Relaxed crystal structures

MgBr2·9H2O (C2/c), relaxed in r2SCAN+D3:
{"group": "C2/c", "cell": {"a": 11.566, "b": 6.333, "c": 16.041, "beta": 91.38}, "sites": [["Mg", "4a", 0, 0, 0], ["O", "4e", 0, 0.1523, 0.25], ["O", "8f", -0.0084, 0.2935, 0.0511], ["O", "8f", 0.0081, 0.1288, 0.6214], ["O", "8f", 0.1751, 0.0207, 0.0031], ["O", "8f", 0.1665, 0.4625, 0.6133], ["H", "8f", 0.0146, 0.0252, 0.667], ["H", "8f", 0.0525, 0.2274, 0.8619], ["H", "8f", 0.0643, 0.2469, 0.2637], ["H", "8f", 0.0729, 0.3469, 0.4173], ["H", "8f", 0.0587, 0.375, 0.0716], ["H", "8f", 0.1274, 0.3256, 0.6155], ["H", "8f", 0.1888, 0.5086, 0.1711], ["H", "8f", 0.2197, 0.0312, 0.0553], ["H", "8f", 0.2307, -0.003, 0.9586], ["Br", "8f", 0.1844, 0.4713, 0.819]]}

Mg(ClO4)2·6H2O (Pmn21), relaxed in r2SCAN+D3:
{"group": "Pmn2_1", "cell": {"a": 7.615, "b": 13.256, "c": 5.291}, "sites": [["Mg", "2a", 0, 0.2488, 0.26], ["Cl", "2a", 0, 0.5836, 0.0516], ["Cl", "2a", 0, 0.9159, 0.5095], ["O", "2a", 0, 0.5857, 0.324], ["O", "2a", 0, 0.9278, 0.7803], ["O", "2a", 0, 0.6858, 0.9533], ["O", "4b", 0.155, 0.5312, 0.9601], ["O", "2a", 0, 0.8093, 0.4434], ["O", "4b", 0.1557, 0.9625, 0.403], ["O", "2a", 0, 0.3743, 0.4904], ["O", "4b", 0.1929, 0.1815, 0.4757], ["O", "2a", 0, 0.1235, 0.0365], ["O", "4b", 0.1928, 0.3153, 0.0461], ["H", "4b", 0.102, 0.4173, 0.5053], ["H", "4b", 0.2144, 0.1096, 0.4678], ["H", "4b", 0.3054, 0.2135, 0.5018], ["H", "4b", 0.102, 0.0892, 0.9704], ["H", "4b", 0.2027, 0.3869, 1.0153], ["H", "4b", 0.307, 0.286, 1.0152]]}

MgSO4·5H2O (P-1), relaxed in r2SCAN+D3:
{"group": "P-1", "cell": {"a": 6.199, "b": 10.319, "c": 6.023, "alpha": 81.7, "beta": 109.63, "gamma": 104.17}, "sites": [["Mg", "1a", 0, 0, 0], ["Mg", "1e", 0.5, 0.5, 0], ["S", "2i", 0.0336, 0.2896, 0.6562], ["O", "2i", 0.9346, 0.1499, 0.7257], ["O", "2i", 0.2718, 0.3315, 0.8252], ["O", "2i", 0.8801, 0.3784, 0.6549], ["O", "2i", 0.0551, 0.2943, 0.4168], ["O", "2i", 0.8122, 0.0745, 0.1544], ["O", "2i", 0.3068, 0.118, 0.189], ["O", "2i", 0.4693, 0.4028, 0.3119], ["O", "2i", 0.7619, 0.4071, 0.0322], ["O", "2i", 0.4565, 0.1358, 0.6663], ["H", "2i", 0.8934, 0.1441, 0.2649], ["H", "2i", 0.7018, 0.0098, 0.2213], ["H", "2i", 0.3464, 0.2079, 0.1201], ["H", "2i", 0.3528, 0.1265, 0.3599], ["H", "2i", 0.3313, 0.3716, 0.3644], ["H", "2i", 0.6077, 0.3903, 0.4448], ["H", "2i", 0.8195, 0.3987, 0.9033], ["H", "2i", 0.8716, 0.3781, 0.1788], ["H", "2i", 0.6233, 0.1357, 0.7236], ["H", "2i", 0.4384, 0.2084, 0.7401]]}

Mg(ClO4)2·4H2O (C2/m), relaxed in r2SCAN+D3:
{"group": "C2/m", "cell": {"a": 10.905, "b": 8.486, "c": 5.814, "beta": 121.69}, "sites": [["Mg", "2a", 0, 0, 0], ["Cl", "4i", 0.3039, 0, 0.6128], ["O", "4i", 0.2237, 0, 0.3189], ["O", "4i", 0.4562, 0, 0.7064], ["O", "8j", 0.2709, 0.1393, 0.7123], ["O", "8j", 0.044, 0.1663, 0.8003], ["H", "8j", 0.1205, 0.1577, 0.7622], ["H", "8j", 0.0231, 0.2777, 0.7943]]}

MgF2·4H2O (C2/m), relaxed in r2SCAN+D3:
{"group": "C2/m", "cell": {"a": 8.507, "b": 6.637, "c": 4.817, "beta": 93.23}, "sites": [["Mg", "2a", 0, 0, 0], ["F", "4i", 0.8278, 0, 0.2615], ["O", "8j", 0.1065, 0.2159, 0.2552], ["H", "8j", 0.1294, 0.1686, 0.4443], ["H", "8j", 0.1819, 0.3234, 0.2242]]}

MgF2·3H2O (C2/m), relaxed in r2SCAN+D3:
{"group": "C2/m", "cell": {"a": 7.695, "b": 9.206, "c": 7.148, "beta": 126.33}, "sites": [["Mg", "4i", 0.894, 0, 0.1272], ["F", "4g", 0, 0.1411, 0], ["F", "4i", 0.1878, 0, 0.4273], ["O", "4i", 0.6199, 0, 0.7886], ["O", "8j", 0.7991, 0.1581, 0.2483], ["H", "4i", 0.6661, 0, 0.6874], ["H", "4i", 0.4637, 0, 0.6892], ["H", "8j", 0.6913, 0.2347, 0.1633], ["H", "8j", 0.8039, 0.1316, 0.383]]}

(H3O)MgF3·6H2O (R3), relaxed in r2SCAN+D3:
{"group": "R3", "cell": {"a": 8.283, "c": 10.822}, "sites": [["Mg", "3a", 0, 0, 0], ["O", "3a", 0, 0, 0.5918], ["F", "9b", 0.3215, 0.1669, 0.6667], ["O", "9b", 0.1782, 0.227, 0.1042], ["O", "9b", 0.8132, 0.7764, 0.8954], ["H", "9b", 0.1349, 0.0741, 0.6237], ["H", "9b", 0.1797, 0.2558, 0.1916], ["H", "9b", 0.2958, 0.3226, 0.0686], ["H", "9b", 0.8124, 0.7328, 0.8114], ["H", "9b", 0.693, 0.6925, 0.9325]]}

Mg(OH)2 (P-3m1), relaxed in r2SCAN+D3:
{"group": "P-3m1", "cell": {"a": 3.13, "c": 4.602}, "sites": [["Mg", "1a", 0, 0, 0], ["O", "2d", "1/3", "2/3", 0.2253], ["H", "2d", "1/3", "2/3", 0.4338]]}

Mg(H5O2)F3·4H2O (P-1), relaxed in r2SCAN+D3:
{"group": "P-1", "cell": {"a": 5.579, "b": 6.505, "c": 5.558, "alpha": 112.61, "beta": 77.71, "gamma": 92.92}, "sites": [["Mg", "1a", 0, 0, 0], ["F", "1e", 0.5, 0.5, 0], ["F", "2i", 0.2725, -0.0327, 0.6985], ["O", "2i", 0.0837, 0.3289, 0.2136], ["O", "2i", 0.2046, 0.8779, 0.1937], ["O", "2i", 0.4183, 0.3324, 0.5232], ["H", "1h", 0.5, 0.5, 0.5], ["H", "2i", 0.1394, 0.3379, 0.3716], ["H", "2i", 0.218, 0.9344, 0.3805], ["H", "2i", 0.2198, 0.3894, 0.1219], ["H", "2i", 0.3191, 0.7506, 0.1039], ["H", "2i", 0.5444, 0.1995, 0.4183], ["H", "2i", 0.4133, 0.3667, 0.7126]]}

MgF2·4H2O (P21/c), relaxed in r2SCAN+D3:
{"group": "P2_1/n", "cell": {"a": 5.244, "b": 10.124, "c": 4.794, "beta": 86.44}, "sites": [["Mg", "2a", 0, 0, 0], ["F", "4e", 0.1983, 0.1056, 0.7086], ["O", "4e", 0.9158, 0.1639, 0.2461], ["O", "4e", 0.3128, 0.982, 0.2333], ["H", "4e", -0.0334, 0.1607, 0.4369], ["H", "4e", 0.821, 0.2465, 0.2259], ["H", "4e", 0.2919, 1.0248, 0.4167], ["H", "4e", 0.4826, 0.9435, 0.2166]]}

(H3O)MgF3·6H2O (P31c), relaxed in r2SCAN+D3:
{"group": "P31c", "cell": {"a": 8.206, "c": 7.149}, "sites": [["Mg", "2b", "1/3", "2/3", 0.25], ["O", "2a", 0, 0, 0.16], ["F", "6c", 0.3384, 0.1649, 0.2375], ["O", "6c", 0.5225, 0.6385, 0.4166], ["O", "6c", 0.5645, 0.8435, 0.0918], ["H", "6c", 0.1385, 0.0645, 0.2001], ["H", "6c", 0.6322, 0.6481, 0.3532], ["H", "6c", 0.5674, 0.7011, 0.5375], ["H", "6c", 0.6437, 0.9723, 0.1351], ["H", "6c", 0.5837, 0.8457, 0.957]]}

(H3O)MgF3·6H2O (Pc), relaxed in r2SCAN+D3:
{"group": "Pc", "cell": {"a": 6.108, "b": 5.97, "c": 12.31, "beta": 88.7}, "sites": [["Mg", "2a", 0, -0.029, 0], ["O", "2a", 0.5747, 0.5247, 0.278], ["F", "2a", 0.5114, 0.5107, 0.4741], ["F", "2a", 0.4976, 0.9272, 0.2487], ["F", "2a", 0.9714, 0.52, 0.2461], ["O", "2a", 0.1468, 0.8607, 0.1361], ["O", "2a", 0.8851, 0.2637, 0.0716], ["O", "2a", 0.2842, 0.1192, 0.9442], ["O", "2a", 0.8628, 0.0727, 0.8577], ["O", "2a", 0.1058, 0.6802, 0.9256], ["O", "2a", 0.7159, 0.8267, 0.0572], ["H", "2a", 0.5508, 0.5083, 0.3613], ["H", "2a", 0.5341, 0.6872, 0.2611], ["H", "2a", 0.7413, 0.5136, 0.2625], ["H", "2a", 0.2751, 0.9078, 0.1762], ["H", "2a", 0.9334, 0.3503, 0.1338], ["H", "2a", 0.3656, 0.2499, 0.9686], ["H", "2a", 0.0889, 0.7265, 0.1719], ["H", "2a", 0.7692, 0.3482, 0.038], ["H", "2a", 0.3564, 0.0695, 0.8771], ["H", "2a", 0.7296, 0.0387, 0.8184], ["H", "2a", 0.069, 0.613, 0.8559], ["H", "2a", 0.6259, 0.7065, 0.0273], ["H", "2a", 0.9314, 0.197, 0.8195], ["H", "2a", 0.2383, 0.609, 0.9506], ["H", "2a", 0.633, 0.8971, 0.1161]]}
